Relaxed point defects in HfTaC2 (P4/mmm)

Each is one defect in a periodic cell, named by the atoms that it adds and removes. Nearby atoms may have rearranged, and its site needn't be the most stable one. Unless it was free, the lattice is the bulk crystal's, which may come from another functional.

One C vacancy (C33Hf17Ta17), relaxed in r2SCAN:
67
Lattice="3.2163 0 9.0584 6.4326 -6.4326 -4.5292 9.6488 3.2163 0" pbc="T T T"
Ta 11.257 -4.824 -2.265
Ta 8.138 -4.73 -2.259
C 6.429 -3.232 -2.263
C 9.642 -3.222 -2.265
C 12.872 -3.216 -2.274
Ta 11.216 -1.651 -2.269
Ta 14.377 -1.501 -2.269
C 12.865 -0.01 -2.268
C 8.037 -4.83 -0.014
C 11.258 -4.828 0.001
Hf 6.432 -3.229 -0.001
Hf 9.651 -3.213 0.014
Hf 12.875 -3.218 -0.012
Hf 16.079 -3.214 0.047
C 4.827 -1.607 0.004
C 8.041 -1.608 0
C 11.254 -1.609 -0.004
C 14.474 -1.612 -0.019
Hf 3.207 0.002 0.012
Hf 6.431 -0.004 -0.014
Hf 9.65 0.013 0.001
Hf 12.865 0 0
C 8.044 1.613 0.014
C 11.256 1.612 0.019
C 16.082 -3.21 2.232
Ta 8.051 -4.788 2.262
Ta 11.272 -4.792 2.27
C 6.433 -3.219 2.262
C 9.645 -3.224 2.269
C 12.871 -3.218 2.258
Ta 4.865 -1.566 2.269
Ta 8.08 -1.61 2.26
Ta 11.212 -1.628 2.263
Ta 14.42 -1.604 2.262
C 3.209 -0.001 2.274
C 6.439 0.006 2.265
C 9.652 0.016 2.263
C 12.865 0.01 2.268
Ta 7.944 1.514 2.259
Ta 11.353 1.501 2.269
C 8.037 -4.827 4.545
C 11.255 -4.832 4.548
C 14.472 -4.821 4.529
Hf 6.428 -3.212 4.51
Hf 9.648 -3.228 4.539
Hf 12.863 -3.215 4.511
Hf 16.089 -3.215 4.516
C 4.826 -1.607 4.532
C 8.044 -1.609 4.529
C 11.254 -1.608 4.529
C 14.471 -1.609 4.526
Hf 3.209 -0.001 4.543
Hf 6.435 -0.001 4.547
Hf 9.65 0.012 4.519
Hf 12.869 -0.005 4.549
C 8.043 1.616 4.511
C 11.26 1.611 4.513
Ta 4.877 -1.612 6.797
Ta 8.085 -1.588 6.796
Ta 11.218 -1.607 6.798
C 3.215 -0.007 6.826
C 6.427 0.001 6.8
C 9.653 0.007 6.79
C 12.864 0.003 6.796
Ta 8.026 1.575 6.788
Ta 11.246 1.571 6.796
Hf 3.219 -0.002 9.011
